Relaxed structures: ScGaS3

Hydrostatic pressure was applied to ScGaS3. The atoms and the lattice relaxed at each pressure.

ScGaS3 (P3m1), relaxed in PBE+D3(BJ) (VASP) (doubtful):
{"group": "P3m1", "cell": {"a": 3.688, "c": 8.885}, "sites": [["Ga", "1c", "2/3", "1/3", 0.6], ["S", "1a", 0, 0, 0.7097], ["S", "1b", "1/3", "2/3", 0.032], ["S", "1c", "2/3", "1/3", 0.35], ["Sc", "1a", 0, 0, 0.1758]]}

ScGaS3 (P3m1), relaxed in r2SCAN+rVV10 (VASP):
{"group": "P3m1", "cell": {"a": 3.702, "c": 8.997}, "sites": [["Ga", "1c", "2/3", "1/3", 0.5977], ["S", "1a", 0, 0, 0.7031], ["S", "1b", "1/3", "2/3", 0.0367], ["S", "1c", "2/3", "1/3", 0.3518], ["Sc", "1a", 0, 0, 0.1782]]}

ScGaS3 (P3m1), at 0.5 GPa, relaxed in PBE+D3(BJ) (VASP) (doubtful):
{"group": "P3m1", "cell": {"a": 3.679, "c": 8.824}, "sites": [["Ga", "1c", "2/3", "1/3", 0.6014], ["S", "1a", 0, 0, 0.7118], ["S", "1b", "1/3", "2/3", 0.0297], ["S", "1c", "2/3", "1/3", 0.3499], ["Sc", "1a", 0, 0, 0.1748]]}

ScGaS3 (P3m1), at 0.5 GPa, relaxed in r2SCAN+rVV10 (VASP):
{"group": "P3m1", "cell": {"a": 3.694, "c": 8.913}, "sites": [["Ga", "1c", "2/3", "1/3", 0.5998], ["S", "1a", 0, 0, 0.7058], ["S", "1b", "1/3", "2/3", 0.0336], ["S", "1c", "2/3", "1/3", 0.3517], ["Sc", "1a", 0, 0, 0.1768]]}

ScGaS3 (P3m1), at 1 GPa, relaxed in PBE+D3(BJ) (VASP) (doubtful):
{"group": "P3m1", "cell": {"a": 3.671, "c": 8.772}, "sites": [["Ga", "1c", "2/3", "1/3", 0.6026], ["S", "1a", 0, 0, 0.7135], ["S", "1b", "1/3", "2/3", 0.0277], ["S", "1c", "2/3", "1/3", 0.3498], ["Sc", "1a", 0, 0, 0.174]]}

ScGaS3 (P3m1), at 1 GPa, relaxed in r2SCAN+rVV10 (VASP):
{"group": "P3m1", "cell": {"a": 3.687, "c": 8.838}, "sites": [["Ga", "1c", "2/3", "1/3", 0.6017], ["S", "1a", 0, 0, 0.7081], ["S", "1b", "1/3", "2/3", 0.0308], ["S", "1c", "2/3", "1/3", 0.3515], ["Sc", "1a", 0, 0, 0.1756]]}

ScGaS3 (P3m1), at 1.5 GPa, relaxed in PBE+D3(BJ) (VASP) (doubtful):
{"group": "P3m1", "cell": {"a": 3.663, "c": 8.728}, "sites": [["Ga", "1c", "2/3", "1/3", 0.6036], ["S", "1a", 0, 0, 0.715], ["S", "1b", "1/3", "2/3", 0.0259], ["S", "1c", "2/3", "1/3", 0.3497], ["Sc", "1a", 0, 0, 0.1734]]}

ScGaS3 (P3m1), at 1.5 GPa, relaxed in r2SCAN+rVV10 (VASP):
{"group": "P3m1", "cell": {"a": 3.679, "c": 8.802}, "sites": [["Ga", "1c", "2/3", "1/3", 0.6024], ["S", "1a", 0, 0, 0.7093], ["S", "1b", "1/3", "2/3", 0.0294], ["S", "1c", "2/3", "1/3", 0.3514], ["Sc", "1a", 0, 0, 0.1751]]}
